Relaxed surfaces of InGaSnO5 (P2/m)

Miller indices refer to the conventional cell with roughly a = 11.1 Å, b = 3.3 Å, c = 12.0 Å, beta = 99.1°. A slab's termination, or an adsorbate's site, needn't be the most stable one. Unless it was free, the lattice is the bulk crystal's, which may come from another functional.

A (101) slab (8 Ga, 8 In, 40 O and 8 Sn atoms), relaxed in r2SCAN with the first 41 atoms held:
64
Lattice="3.2165 0 0 0 17.3344 0 0 0 32.0984" pbc="T T F"
O 0 6.569 11.503
In 1.608 11.01 11.484
O 0 15.288 11.798
O 1.608 0.338 12.291
Sn 0 4.64 12.369
O 1.608 8.942 12.447
O 0 11.327 12.94
O 0 2.711 13.236
In 1.608 15.604 13.254
Ga 1.608 1.767 13.475
O 1.608 5.126 13.573
In 0 9.295 13.928
O 1.608 13.561 13.926
Ga 0 12.698 14.216
O 0 7.274 14.53
O 0 16.094 14.487
O 1.608 9.968 15.083
O 1.608 1.045 15.172
Sn 1.608 6.273 15.328
Sn 0 0 16.049
O 0 12.18 15.996
O 0 5.154 16.102
Sn 1.608 11.061 16.77
O 1.608 16.29 16.926
O 1.608 7.367 17.016
O 0 1.24 17.611
O 0 10.06 17.568
Ga 0 4.636 17.882
O 1.608 3.773 18.172
In 0 8.04 18.171
O 1.608 12.209 18.525
Ga 1.608 15.567 18.623
In 1.608 1.73 18.844
O 0 14.623 18.863
O 0 6.008 19.158
O 1.608 8.392 19.652
Sn 0 12.694 19.729
O 1.608 16.996 19.807
O 0 2.047 20.301
In 1.608 6.324 20.615
O 0 10.765 20.596
O 0 16.543 6.912
Sn 1.608 16.025 7.968
O 0 14.924 8.901
O 1.608 17.303 9.551
O 0 10.397 10.383
Ga 0 13.907 10.461
O 1.608 13.112 10.704
In 0 17.27 10.872
O 1.608 4.164 11.252
Ga 1.608 7.408 11.606
Ga 1.608 9.878 20.81
O 1.608 13.286 20.809
In 0 0.015 21.217
O 1.608 4.257 21.336
Ga 0 3.424 21.607
O 0 6.698 21.905
O 1.608 0.097 22.538
O 1.608 9.149 22.511
O 0 2.497 23.204
Sn 0 8.027 23.409
Sn 1.608 1.369 24.122
O 1.608 7.519 24.488
O 0 0.85 25.171

A (312) slab (20 Ga, 20 In, 100 O and 20 Sn atoms), relaxed in r2SCAN:
160
Lattice="13.4788 0 0 -3.0791 14.2363 0 0 0 26.2089" pbc="T T F"
O 12.363 0.34 6.947
O 9.253 6.677 7.311
O -1.295 13.49 7.41
O 1.595 2.804 7.539
In 0.755 1.003 7.571
O 2.741 5.569 7.618
Sn 7.533 6.816 8.291
Ga 8.691 13.65 8.3
O 6.129 5.233 8.355
In 4.385 6.362 8.36
O 5.862 7.922 8.403
O 3.457 11.45 8.536
Ga 2.129 4.156 8.561
O 0.287 11.259 8.647
Ga 10.36 6.434 8.775
O 6.421 10.815 8.835
O 7.366 2.774 8.947
Sn -1.424 12.299 8.911
Sn 5.171 12.287 9.103
O 4.409 14.134 9.105
O 7.093 13.533 9.156
O 10.568 2.181 9.367
Ga 1.924 11.66 9.416
O 9.993 12.869 9.368
O -0.061 1.361 9.55
In 9.133 3.623 9.462
O 11.062 4.875 9.492
O 8.247 8.482 9.484
O 8.585 5.724 9.614
O 11.094 7.886 9.627
Sn 5.758 3.515 9.686
O 0.665 4.551 9.741
In 12.485 3.184 9.77
O 3.756 3.898 9.864
O 0.948 7.606 9.918
In -0.315 9.263 9.937
O -1.879 10.658 10.007
Sn 6.417 9.247 10.08
O 3.832 6.681 10.328
Ga 10.057 0.699 10.363
O -1.128 13.633 10.466
In 2.849 8.468 10.613
O 1.619 10.216 10.606
O 1.885 13.23 10.554
Ga 9.67 8.411 10.706
O 4.545 9.685 10.774
Ga 0.66 6.028 10.871
Sn 6.782 0.06 10.953
Sn 10.348 14.161 10.971
O 5.692 1.842 11.075
O 4.881 12.567 11.129
O 5.899 4.718 11.277
O 8.572 1.132 11.421
O 6.614 7.658 11.427
In 7.677 5.836 11.548
O 11.49 0.517 11.553
O 8.946 4.028 11.589
Ga 0.364 13.52 11.555
Sn 3.917 5.134 11.689
O 6.868 10.516 11.748
O 11.981 3.372 11.781
In 10.919 5.152 11.873
O 9.579 6.907 11.892
O 9.634 9.758 11.948
O -0.83 6.372 11.956
O -0.631 9.266 12.135
In -2.059 10.898 12.12
O 1.97 5.62 12.159
O 10.332 12.67 12.291
Sn 4.936 10.997 12.371
O 0.401 1.321 12.461
O -0.073 11.995 12.536
Ga 8.568 2.529 12.627
O 2.273 8.452 12.583
O 3.416 0.793 12.656
In 1.332 10.289 12.768
O 6.333 0.121 13.039
Ga 8.165 10.182 13.001
O 3.04 11.5 13
Sn 5.204 1.848 13.104
Sn 11.944 1.848 13.104
O 4.076 3.575 13.17
O 4.29 6.433 13.209
Ga -0.835 7.751 13.208
In 5.997 7.643 13.441
Ga 1.84 1.167 13.582
O 6.993 2.903 13.553
O 5.057 9.481 13.626
O 10.008 2.376 13.748
O 7.403 5.938 13.673
Sn 2.393 6.935 13.838
O 10.477 5.263 13.918
O 5.36 12.313 14.05
In 9.388 7.034 14.089
O 7.96 8.667 14.074
O 11.174 8.175 14.26
O -2.249 11.026 14.317
O 8.159 11.56 14.253
In 9.89 12.78 14.336
O 11.907 0.325 14.428
O 0.461 7.417 14.46
Sn 3.413 12.799 14.52
O -1.617 13.904 14.62
O 12.398 3.18 14.656
Ga 6.966 4.413 14.654
In -0.348 12.097 14.661
O 1.837 2.564 14.788
O 0.716 10.275 14.782
O 1.431 13.214 14.932
O 4.717 1.854 15.134
O 2.448 5.365 15.08
Sn 10.46 3.772 15.238
Sn 3.627 3.636 15.256
Ga 6.67 11.904 15.337
O 2.785 8.247 15.435
Ga 11.139 9.521 15.503
O 5.71 7.717 15.603
In 4.48 9.464 15.596
O 8.458 4.299 15.742
O 5.445 4.703 15.655
Ga 0.352 2.997 15.846
O 3.498 11.252 15.881
Sn 0.912 8.685 16.129
O 9.208 7.275 16.202
In 7.645 8.669 16.272
O 6.381 10.327 16.291
O 3.574 14.034 16.345
In 11.402 0.513 16.439
Sn 4.65 0.182 16.523
O 6.665 13.381 16.468
O 9.714 10.047 16.582
O -1.255 12.208 16.595
In 1.276 0.073 16.747
O 10.47 2.336 16.659
O -0.918 9.451 16.724
O 9.746 13.058 16.716
O -0.159 1.515 16.842
O 10.815 5.064 16.841
Ga 5.405 6.273 16.793
O 2.921 3.799 17.104
O 0.237 4.4 17.052
Sn 2.159 5.646 17.106
O 3.042 0.923 17.262
Sn 8.754 5.633 17.298
O 0.909 7.117 17.374
Ga 10.448 11.498 17.433
O 7.043 6.674 17.562
Ga 5.2 13.777 17.648
O 3.872 6.483 17.673
O 1.468 10.011 17.806
In 2.945 11.57 17.848
Ga 12.117 4.283 17.909
Sn -0.204 11.117 17.918
O 1.201 12.699 17.854
In 9.654 2.693 18.638
O 4.589 12.364 18.591
O 8.813 0.892 18.67
O 8.625 4.443 18.799
O -1.924 11.256 18.898
O 11.524 3.356 19.261

A (302) slab (16 Ga, 16 In, 80 O and 16 Sn atoms), relaxed in r2SCAN with the first 54 atoms held:
128
Lattice="3.2165 0 0 0 44.5611 0 0 0 25.4647" pbc="T T F"
O 1.608 1.175 10.608
O 1.608 34.571 10.608
In 0 9.517 10.744
Ga 1.608 25.297 10.684
O 0 24.326 10.765
O 0 7.425 11.004
Ga 0 31.734 11.011
Sn 1.608 38.255 10.976
In 1.608 15.852 11.122
O 1.608 30.835 11.155
Sn 0 0 11.301
Sn 0 22.281 11.301
O 1.608 13.726 11.447
In 1.608 28.709 11.48
Sn 1.608 6.306 11.626
Ga 0 12.827 11.59
O 0 37.136 11.598
O 0 20.235 11.837
Ga 1.608 19.265 11.917
In 0 35.044 11.858
O 1.608 9.99 11.994
O 1.608 43.386 11.993
O 1.608 26.51 12.088
O 0 5.075 12.205
O 0 16.131 12.419
O 0 32.876 12.496
O 1.608 22.561 12.569
O 1.608 39.097 12.896
O 0 0.965 13.046
O 0 28.781 12.969
O 0 12.022 13.26
O 1.608 35.147 13.377
O 1.608 7.106 13.471
O 1.608 18.271 13.471
Ga 1.608 42.393 13.548
In 0 26.614 13.607
O 0 41.422 13.628
Sn 1.608 10.79 13.839
Ga 0 4.27 13.874
O 0 24.521 13.867
O 1.608 3.37 14.018
In 1.608 32.948 13.985
Sn 0 17.096 14.164
Sn 0 39.377 14.164
In 1.608 1.245 14.343
O 1.608 30.822 14.31
O 0 9.671 14.461
Sn 1.608 23.402 14.489
Ga 0 29.923 14.453
In 0 7.579 14.721
O 0 37.331 14.7
Ga 1.608 36.361 14.78
O 1.608 15.921 14.856
O 1.608 27.087 14.857
O 1.599 4.461 7.171
O 0.001 38.867 7.201
O 2.869 11.459 7.273
O 1.608 28.174 7.446
O 0.053 22.276 7.476
O 1.598 0.587 7.672
O 1.985 16.885 7.733
O 3.205 6.997 7.81
O 1.039 14.117 7.858
O 0 34.884 7.888
In 0 37.068 8.023
Ga 2.609 15.082 8.058
Sn 1.676 21.233 8.088
Sn 3.208 4.891 8.213
O 1.609 41.204 8.242
O 0.12 19.863 8.336
In 1.287 11.86 8.425
Sn 0 27.489 8.413
Ga 0 40.209 8.411
In 1.609 43.332 8.477
Ga 1.597 7.515 8.583
Sn 1.608 33.873 8.775
Ga 1.603 1.964 8.867
In 0.285 17.795 8.858
O 3.211 2.928 8.963
O 1.609 26.217 9.103
O 1.591 9.171 9.301
O 0 32.593 9.306
O 1.608 37.064 9.296
O 1.602 5.69 9.57
O 3.201 15.731 9.742
O 0 43.262 9.733
O 1.622 21.945 10.044
O 3.138 11.713 10.073
O 0 28.474 10.156
O 0 39.39 10.188
O 1.708 18.124 10.441
O 1.509 43.533 15.024
O 0 22.267 15.277
O 0 33.183 15.309
O 0.079 5.383 15.392
O 1.595 39.713 15.421
O 0.016 1.365 15.723
O 0 18.396 15.732
O 1.614 11.406 15.895
O 1.625 7.925 16.163
O 1.608 24.594 16.169
O 0 29.064 16.159
O 1.608 35.441 16.362
O 0.006 14.168 16.502
Ga 1.614 15.133 16.598
In 2.931 43.863 16.606
Sn 1.608 27.785 16.69
Ga 1.62 9.581 16.881
In 1.929 5.236 17.04
In 1.608 18.326 16.987
Ga 3.216 21.448 17.054
Sn 0 34.169 17.052
O 3.096 41.795 17.129
O 1.608 20.453 17.223
Sn 0.009 12.206 17.251
Ga 0.607 2.015 17.407
In 0 24.589 17.442
Sn 1.541 40.425 17.377
O 2.177 2.979 17.606
O 0 26.773 17.577
O 1.231 0.211 17.732
O 0.011 10.099 17.655
O 1.618 16.51 17.793
O 1.608 33.483 18.018
O 3.163 39.381 17.989
O 0.348 5.638 18.191
O 1.617 12.635 18.294
O 3.216 22.791 18.264
